Relaxed structures from a DFT study of O on N's site in a stack of amorphous SiO2 between TaN(001) electrodes with 4.0 more O per nm²

They can include metastable forms and reference structures, such as a clean host or a free molecule. Learned potentials proposed many of the starting structures, and made any amorphous part.

A periodic cell (N64O105Si47Ta65), relaxed in r2SCAN:
281
Lattice="11.2093 0 0 0 11.2093 0 0.1542 0.5646 28.8184" pbc="T T T"
Ta 10.74 2.9 0.043
Ta 9.903 7.322 0.047
N 0.882 7.596 0.038
N 0.014 0.731 0.069
N 8.592 2.359 0.066
N 1.709 3.259 0.086
N 6.016 4.188 0.074
N 3.344 5.947 0.104
N 7.692 6.822 0.114
Ta 7.17 8.929 0.098
Ta 9.094 0.216 0.236
Ta 2.224 1.056 0.215
N 10.266 5.065 0.156
N 8.159 4.708 1.647
Ta 5.165 8.577 2.008
N 6.413 2.018 2.104
N 4.017 3.899 2.088
N 1.111 5.297 2.101
N 5.5 6.368 2.127
Ta 9.547 9.495 2.143
Ta 2.606 10.273 2.084
Ta 4.162 1.696 2.155
N 10.812 2.863 2.208
N 9.896 7.267 2.211
N 3.018 8.105 2.197
Ta 6.784 10.941 2.192
N 8.837 0.444 2.318
Ta 11.043 0.608 2.262
Ta 8.556 2.64 2.3
Ta 1.874 3.264 2.257
Ta 6.177 4.24 2.298
Ta 10.166 5.022 2.318
Ta 3.228 5.939 2.25
Ta 7.732 6.676 2.329
Ta 0.941 7.5 2.269
N 7.414 8.839 2.254
N 0.533 9.717 2.289
N 4.674 10.759 2.29
N 1.982 1.125 2.369
N 5.025 8.396 4.242
N 4.423 1.535 4.337
Ta 6.489 2.217 4.28
Ta 10.602 2.958 4.302
Ta 3.769 3.675 4.273
Ta 1.304 5.594 4.283
Ta 5.716 6.337 4.287
Ta 9.819 7.038 4.32
N 6.932 11.227 4.345
N 0.092 0.9 4.386
Ta 8.162 4.641 4.423
N 3.536 5.872 4.449
N 0.668 7.736 4.436
N 9.396 9.231 4.364
N 2.568 10.255 4.351
Ta 9.152 0.232 4.512
N 1.559 3.419 4.483
Ta 2.888 8.004 4.548
Ta 7.178 8.985 4.468
Ta 0.325 9.903 4.528
Ta 4.792 10.547 4.497
Ta 2.222 1.305 4.592
N 8.582 2.403 4.553
N 5.928 4.246 4.578
N 7.743 6.825 4.648
N 10.368 5.021 4.689
Ta 11.097 0.625 6.51
Ta 4.11 1.68 6.518
N 6.324 1.945 6.495
Ta 5.283 8.621 6.479
Ta 6.831 10.98 6.526
N 8.928 0.434 6.637
N 3.853 3.874 6.562
N 8.177 4.613 6.594
Ta 3.276 6.031 6.62
Ta 0.985 7.614 6.587
Ta 9.37 9.465 6.568
Ta 2.42 10.143 6.566
Ta 1.805 3.229 6.662
N 1.248 5.426 6.691
N 5.571 6.381 6.698
N 9.969 7.218 6.651
N 3.177 8.152 6.709
N 7.386 8.786 6.708
N 4.603 10.733 6.653
N 1.99 1.044 6.771
Ta 8.457 2.543 6.796
N 10.762 2.823 6.787
Ta 5.972 4.187 6.816
N 0.289 9.691 6.792
Ta 10.385 4.993 6.943
Ta 7.823 6.672 6.891
O 11.087 0.639 8.692
N 4.342 1.672 8.681
Ta 6.495 2.256 8.666
N 5.163 8.528 8.669
N 6.786 11.132 8.699
Ta 8.285 4.655 8.822
N 3.404 5.942 8.751
Ta 9.787 7.195 8.812
N 0.823 7.552 8.8
Ta 2.891 8.161 8.849
N 9.472 9.322 8.774
N 2.556 10.323 8.756
Ta 4.771 10.571 8.793
Ta 8.862 11.366 8.792
Ta 2.364 1.356 8.871
N 8.676 2.439 8.935
N 1.783 3.349 8.898
Ta 4.045 3.88 8.902
Ta 7.313 8.93 8.926
Ta 0.545 9.665 8.938
Ta 10.737 3.018 9.045
Ta 5.624 6.357 8.977
N 6.181 4.329 9.082
Ta 1.187 5.36 9.09
N 7.693 6.795 9.133
N 10.296 5.133 9.283
O 3.159 8.331 10.715
O 4.635 10.848 10.7
O 8.715 11.329 10.664
O 2.463 1.135 10.78
O 4.2 3.709 10.835
O 5.201 6.689 10.849
O 7.045 9.031 10.792
O 0.203 9.549 10.829
O 10.987 2.409 10.964
O 1.483 5.484 11.04
O 9.514 7.705 11.426
Si 3.661 0.51 11.669
O 6.739 3.176 11.724
O 9.155 3.88 11.73
Si 4.195 7.616 11.732
Si 5.122 3.147 12.028
Si 10.497 8.963 12.013
O 7.566 5.745 12.162
Si 8.546 11.216 12.248
Si 10.063 2.627 12.261
Si 6.603 9.19 12.341
O 4.58 1.658 12.366
Si 7.786 4.171 12.545
Si 2.027 5.658 12.558
Si 8.491 7.001 12.59
O 5.071 8.721 12.564
O 9.002 1.458 12.732
O 3.216 6.77 12.694
O 9.603 10.091 12.721
O 7.065 10.713 12.736
O 2.954 10.768 12.774
O 7.531 8.149 13.172
O 0.135 8.344 13.229
O 5.215 4.123 13.312
O 2.701 4.374 13.276
O 0.843 5.933 13.62
O 9.501 6.507 13.735
O 10.563 3.011 13.783
O 8.136 3.928 14.128
Si 10.998 7.015 14.1
Si 3.965 4.457 14.276
Si 2.52 10.768 14.3
O 1.046 11.435 14.727
Si 9.397 3.193 14.93
O 4.457 5.748 15.135
O 2.107 9.373 15.121
O 3.691 11.471 15.187
O 3.729 3.248 15.312
O 8.741 1.861 15.621
O 10.976 7.257 15.685
O 6.155 2.244 15.805
Si 1.026 10.329 15.971
O 10.079 3.972 16.202
Si 4.804 2.853 16.447
Si 7.441 1.594 16.539
O 10.829 9.709 16.457
Si 4.841 5.744 16.726
O 7.115 11.222 16.739
O 8.62 7.987 16.774
Si 10.246 8.192 16.785
Si 3.537 11.476 16.816
O 6.089 6.765 17.005
O 1.98 11.028 17.138
O 5.256 4.23 17.189
O 4.05 1.73 17.339
O 3.41 6.016 17.447
O 4.583 10.418 17.442
Si 10.815 3.66 17.628
O 1.037 4.479 17.689
Si 7.279 7.671 17.689
O 10.963 2.018 17.796
Si 6.137 10.56 17.875
O 7.576 2.254 18.041
O 6.653 9.074 18.148
O 10.812 7.791 18.218
Si 2.301 5.292 18.385
O 9.902 4.144 18.895
O 1.962 1.857 19.008
O 7.785 6.948 19.036
Si 0.475 1.272 19.061
O 1.723 6.532 19.239
O 6.226 11.537 19.168
O 3.12 4.214 19.29
O 0.498 10.882 19.355
Si 7.177 1.614 19.484
Si 0.337 7.285 19.556
Si 2.759 2.814 20.011
O 8.534 1.081 20.194
O 10.609 6.221 20.272
O 11.013 1.823 20.423
O 4.004 1.876 20.405
Si 9.798 4.85 20.356
O 6.39 2.628 20.514
O 0.576 8.538 20.518
Si 7.876 6.79 20.64
O 8.279 5.231 20.816
Si 0.463 10.109 20.806
O 7.708 10.056 21.121
O 1.821 3.207 21.287
O 6.608 7.547 21.425
Si 8.803 11.229 21.387
Si 5.183 2.043 21.482
O 8.934 7.781 21.455
O 10.267 10.553 21.488
Si 0.281 2.801 21.591
O 10.454 4.022 21.57
O 1.717 10.391 21.824
Si 7.676 8.697 21.986
O 5.971 0.852 22.26
O 4.296 2.643 22.743
O 8.514 0.734 22.826
O 0.183 2.023 22.983
Si 2.271 10.263 23.355
Si 7.066 1.056 23.456
O 7.649 9.231 23.505
O 3.508 11.337 23.514
O 2.81 8.815 23.89
Si 3.712 1.697 23.966
O 7.069 2.554 24.093
O 0.973 10.529 24.276
Si 0.714 2.266 24.476
O 2.278 1.956 24.621
O 6.606 11.309 24.656
O 0.771 3.852 24.751
O 8.578 7.548 24.933
O 5.734 4.611 25.027
O 3.951 6.656 24.974
O 5.109 9.085 25.012
Si 8.378 9.143 24.957
Si 3.714 8.266 25.132
O 9.671 10.111 25.054
O 4.726 2.075 25.167
O 10.463 5.77 25.187
Si 6.041 3.029 25.27
O 11.013 1.287 25.416
Si 11.088 10.851 25.402
Si 5.948 10.275 25.695
Si 0.273 4.783 25.944
Si 4.824 5.636 25.901
Si 9.355 6.62 25.96
O 7.361 9.537 26.241
O 3.106 8.537 26.638
O 8.406 5.552 26.721
O 6.647 2.771 26.763
O 1.266 5.707 26.849
O 5.104 11.047 26.799
O 3.986 4.625 26.876
O 5.686 6.626 26.867
O 0.372 10.381 26.855
O 10.814 3.706 26.974
O 10.046 7.664 26.976
Ta 8.277 4.926 28.511
Ta 3.188 8.7 28.552
N 5.289 8.964 28.552
N 4.46 2.107 28.727
Ta 6.515 2.586 28.676
N 9.47 9.927 28.733
N 2.675 10.728 28.67
Ta 3.964 4.285 28.775
Ta 1.378 6.011 28.756
Ta 5.798 6.946 28.757
Ta 0.452 10.278 28.779
Ta 4.907 11.084 28.758
N 7.044 11.708 28.801
